Relaxed structures: P4/nmm SrHCl(001) on Pc Ag2ZnSiS4(010)

6 cells of SrHCl(001) on 2 of Ag2ZnSiS4(010), with [100] along [101]; the film is strained by +4.5% and −3.8% in the plane and −0.2% along its normal. The learned potential PET-MAD placed the film on the substrate, for up to three pairs of terminations. DFT then relaxed up to 6 Å on each side of the interface, with the rest of the substrate held and the rest of the film rigid, and the same atoms of each slab alone.

The interface (24 Ag, 36 Cl, 36 H, 48 S, 12 Si, 36 Sr and 12 Zn atoms), relaxed in r2SCAN+rVV10:
204
Lattice="-0.0649 7.8577 0 -12.8041 0 0 0 0 53.76" pbc="T T F"
S -9.111 6.219 7.411
S -2.709 6.219 7.411
S -8.763 1.838 7.735
S -2.361 1.838 7.735
S -11.722 0.064 8.338
S -5.319 0.064 8.338
Ag -6.874 5.83 8.291
Ag -0.472 5.83 8.291
Zn -6.648 1.883 8.476
Zn -0.246 1.883 8.476
Si -9.566 0.031 8.551
Si -3.163 0.031 8.551
Ag -9.454 4.118 8.764
Ag -3.052 4.118 8.764
S -12.057 3.829 9.109
S -5.655 3.829 9.109
S -9.016 7.838 10.637
S -2.614 7.838 10.637
Ag -6.467 7.834 10.692
Ag -0.065 7.834 10.692
Si -12.796 3.986 11.114
Si -6.394 3.986 11.114
S -8.525 4.074 11.184
S -2.123 4.074 11.184
Ag -9.718 1.981 11.948
Ag -3.316 1.981 11.948
S -11.953 5.757 11.939
S -5.551 5.757 11.939
Zn -9.613 5.993 11.889
Zn -3.211 5.993 11.889
S -12.208 2.172 12.084
S -5.806 2.172 12.084
S -9.026 6.128 14.161
S -2.624 6.128 14.161
S -8.75 1.79 14.318
S -2.348 1.79 14.318
Zn -6.426 2.027 14.334
Zn -0.024 2.027 14.334
Ag -6.543 5.905 14.295
Ag -0.141 5.905 14.295
S -11.713 0.139 15.086
S -5.311 0.139 15.086
Si -9.587 0.037 15.185
Si -3.185 0.037 15.185
Ag -9.635 3.929 15.389
Ag -3.233 3.929 15.389
S -12.156 3.872 15.561
S -5.754 3.872 15.561
S -8.988 7.801 17.212
S -2.586 7.801 17.212
Ag -6.402 0 17.384
Ag 0 0 17.384
Si -12.821 3.966 17.588
Si -6.419 3.966 17.588
S -8.544 4.068 17.687
S -2.143 4.068 17.687
Zn -9.659 5.955 18.439
Zn -3.257 5.955 18.439
Ag -9.712 1.976 18.478
Ag -3.31 1.976 18.478
S -11.983 5.719 18.455
S -5.581 5.719 18.455
S -12.194 2.199 18.612
S -5.792 2.199 18.612
S -9.045 6.092 20.717
S -2.617 6.154 20.658
S -2.329 1.835 20.824
Ag -0.142 5.883 20.836
Ag -6.55 6.001 20.805
S -8.745 1.816 20.872
Zn -12.794 2.057 20.872
Zn -6.404 2.065 20.883
S -11.702 0.137 21.579
Si -9.576 0.039 21.695
Si -3.174 0.08 21.666
S -5.302 0.183 21.653
Ag -3.372 3.96 21.796
S -12.088 3.884 22.093
S -5.872 3.943 22.134
Ag -9.544 3.898 22.191
S -8.977 7.739 23.739
S -2.509 7.768 23.663
Ag -12.694 0.059 23.935
Ag -6.356 0.002 24.04
Si -0.058 3.924 24.104
S -2.195 3.954 24.069
Si -6.345 3.914 24.245
Zn -3.407 5.811 24.329
Zn -9.928 5.759 24.384
S -8.521 3.969 24.556
Ag -10.045 1.925 24.659
Ag -3.396 1.906 24.822
S -12.107 5.709 25.019
S -5.513 5.71 25.092
S -12.416 2.21 25.232
S -5.78 2.167 25.241
Cl -2.551 0.105 27.274
Cl -10.825 0.066 27.476
Cl -2.529 4.048 27.526
Cl -6.851 0.038 27.626
Cl -10.858 4.028 27.733
Cl -6.888 4.06 27.829
Sr -0.314 2.071 28.487
Sr -0.329 5.981 28.523
Sr -4.682 2.066 28.553
Sr -4.698 5.988 28.584
Sr -8.871 2.047 28.748
Sr -8.905 5.99 28.801
H -0.341 0.099 29.905
H -2.475 2.037 29.93
H -2.499 6.019 29.942
H -4.581 0.105 29.975
H -11.052 2.023 30.023
H -4.614 4.019 30.004
H -0.367 4.021 29.952
H -11.092 6.018 30.043
H -8.884 0.104 30.133
H -6.725 2.03 30.06
H -6.752 6.014 30.098
H -8.908 4.007 30.16
Sr -2.463 0.1 31.387
Sr -11.052 4.016 31.409
Sr -6.75 4.019 31.425
Sr -2.494 4.023 31.354
Sr -11.022 0.098 31.453
Sr -6.716 0.098 31.462
Cl -8.883 2.059 32.444
Cl -4.615 2.059 32.444
Cl -0.347 2.059 32.444
Cl -8.916 5.988 32.444
Cl -4.648 5.988 32.444
Cl -0.38 5.988 32.444
Cl -11.001 0.096 34.502
Cl -6.733 0.096 34.502
Cl -2.465 0.096 34.502
Cl -11.033 4.025 34.502
Cl -6.765 4.025 34.502
Cl -2.497 4.025 34.502
Sr -8.883 2.061 35.527
Sr -4.614 2.061 35.527
Sr -0.346 2.061 35.527
Sr -8.915 5.99 35.527
Sr -4.647 5.99 35.527
Sr -0.379 5.99 35.527
H -8.869 0.098 36.941
H -4.601 0.098 36.941
H -0.333 0.098 36.941
H -11.014 2.057 36.935
H -6.746 2.057 36.935
H -2.478 2.057 36.935
H -8.901 4.027 36.941
H -4.633 4.027 36.941
H -0.365 4.027 36.941
H -11.047 5.986 36.935
H -6.779 5.986 36.935
H -2.511 5.986 36.935
Sr -11.001 0.094 38.349
Sr -6.733 0.094 38.349
Sr -2.465 0.094 38.349
Sr -11.034 4.023 38.349
Sr -6.766 4.023 38.349
Sr -2.498 4.023 38.349
Cl -8.883 2.059 39.374
Cl -4.615 2.059 39.374
Cl -0.347 2.059 39.374
Cl -8.916 5.988 39.374
Cl -4.648 5.988 39.374
Cl -0.38 5.988 39.374
Cl -11.001 0.096 41.432
Cl -6.733 0.096 41.432
Cl -2.465 0.096 41.432
Cl -11.033 4.025 41.432
Cl -6.765 4.025 41.432
Cl -2.497 4.025 41.432
Sr -8.89 2.062 42.473
Sr -4.622 2.062 42.473
Sr -0.354 2.062 42.473
Sr -8.923 5.991 42.473
Sr -4.655 5.991 42.473
Sr -0.387 5.991 42.473
H -8.871 0.1 43.872
H -4.603 0.1 43.872
H -0.335 0.1 43.872
H -11.018 2.06 43.87
H -6.75 2.06 43.87
H -2.482 2.06 43.87
H -8.903 4.029 43.872
H -4.635 4.029 43.872
H -0.367 4.029 43.872
H -11.051 5.989 43.87
H -6.783 5.989 43.87
H -2.515 5.989 43.87
Sr -11.002 0.099 45.273
Sr -6.734 0.099 45.273
Sr -2.466 0.099 45.273
Sr -11.034 4.027 45.273
Sr -6.766 4.027 45.273
Sr -2.498 4.027 45.273
Cl -8.885 2.067 46.376
Cl -4.617 2.067 46.376
Cl -0.349 2.067 46.376
Cl -8.917 5.996 46.376
Cl -4.649 5.996 46.376
Cl -0.381 5.996 46.376

The strained slab of P4/nmm SrHCl(001) alone (36 Cl, 36 H and 36 Sr atoms), relaxed in r2SCAN+rVV10:
108
Lattice="-0.0649 7.8577 0 -12.8041 0 0 0 0 32" pbc="T T F"
Cl -10.995 0.091 6.561
Cl -6.727 0.091 6.561
Cl -2.459 0.091 6.561
Cl -11.027 4.02 6.561
Cl -6.759 4.02 6.561
Cl -2.491 4.02 6.561
Sr -8.876 2.055 7.662
Sr -4.608 2.055 7.662
Sr -0.34 2.055 7.662
Sr -8.909 5.983 7.662
Sr -4.641 5.983 7.662
Sr -0.373 5.983 7.662
H -8.861 0.088 9.066
H -4.593 0.088 9.066
H -0.325 0.088 9.066
H -11.013 2.053 9.065
H -6.745 2.053 9.065
H -2.477 2.053 9.065
H -8.894 4.017 9.066
H -4.626 4.017 9.066
H -0.358 4.017 9.066
H -11.045 5.982 9.065
H -6.777 5.982 9.065
H -2.509 5.982 9.065
Sr -10.995 0.089 10.466
Sr -6.727 0.089 10.466
Sr -2.459 0.089 10.466
Sr -11.027 4.017 10.466
Sr -6.759 4.017 10.466
Sr -2.491 4.017 10.466
Cl -8.878 2.051 11.507
Cl -4.61 2.051 11.507
Cl -0.342 2.051 11.507
Cl -8.911 5.98 11.507
Cl -4.643 5.98 11.507
Cl -0.375 5.98 11.507
Cl -10.996 0.088 13.566
Cl -6.728 0.088 13.566
Cl -2.459 0.088 13.566
Cl -11.028 4.017 13.566
Cl -6.76 4.017 13.566
Cl -2.492 4.017 13.566
Sr -8.877 2.053 14.591
Sr -4.609 2.053 14.591
Sr -0.342 2.053 14.591
Sr -8.91 5.982 14.591
Sr -4.642 5.982 14.591
Sr -0.374 5.982 14.591
H -8.864 0.09 16.005
H -4.596 0.09 16.005
H -0.328 0.09 16.005
H -11.009 2.049 15.998
H -6.741 2.049 15.998
H -2.473 2.049 15.998
H -8.896 4.019 16.005
H -4.628 4.019 16.005
H -0.36 4.019 16.005
H -11.042 5.978 15.998
H -6.774 5.978 15.998
H -2.506 5.978 15.998
Sr -10.996 0.086 17.412
Sr -6.728 0.086 17.412
Sr -2.46 0.086 17.412
Sr -11.029 4.015 17.412
Sr -6.761 4.015 17.412
Sr -2.493 4.015 17.412
Cl -8.878 2.051 18.437
Cl -4.61 2.051 18.437
Cl -0.342 2.051 18.437
Cl -8.911 5.98 18.437
Cl -4.643 5.98 18.437
Cl -0.375 5.98 18.437
Cl -10.996 0.088 20.496
Cl -6.728 0.088 20.496
Cl -2.459 0.088 20.496
Cl -11.028 4.017 20.496
Cl -6.76 4.017 20.496
Cl -2.492 4.017 20.496
Sr -8.885 2.055 21.536
Sr -4.617 2.055 21.536
Sr -0.349 2.055 21.536
Sr -8.918 5.983 21.536
Sr -4.65 5.983 21.536
Sr -0.382 5.983 21.536
H -8.866 0.092 22.936
H -4.598 0.092 22.936
H -0.33 0.092 22.936
H -11.013 2.052 22.934
H -6.745 2.052 22.934
H -2.477 2.052 22.934
H -8.898 4.021 22.936
H -4.63 4.021 22.936
H -0.362 4.021 22.936
H -11.046 5.981 22.934
H -6.778 5.981 22.934
H -2.51 5.981 22.934
Sr -10.997 0.091 24.337
Sr -6.729 0.091 24.337
Sr -2.461 0.091 24.337
Sr -11.029 4.02 24.337
Sr -6.761 4.02 24.337
Sr -2.493 4.02 24.337
Cl -8.88 2.059 25.439
Cl -4.612 2.059 25.439
Cl -0.344 2.059 25.439
Cl -8.912 5.988 25.439
Cl -4.644 5.988 25.439
Cl -0.376 5.988 25.439
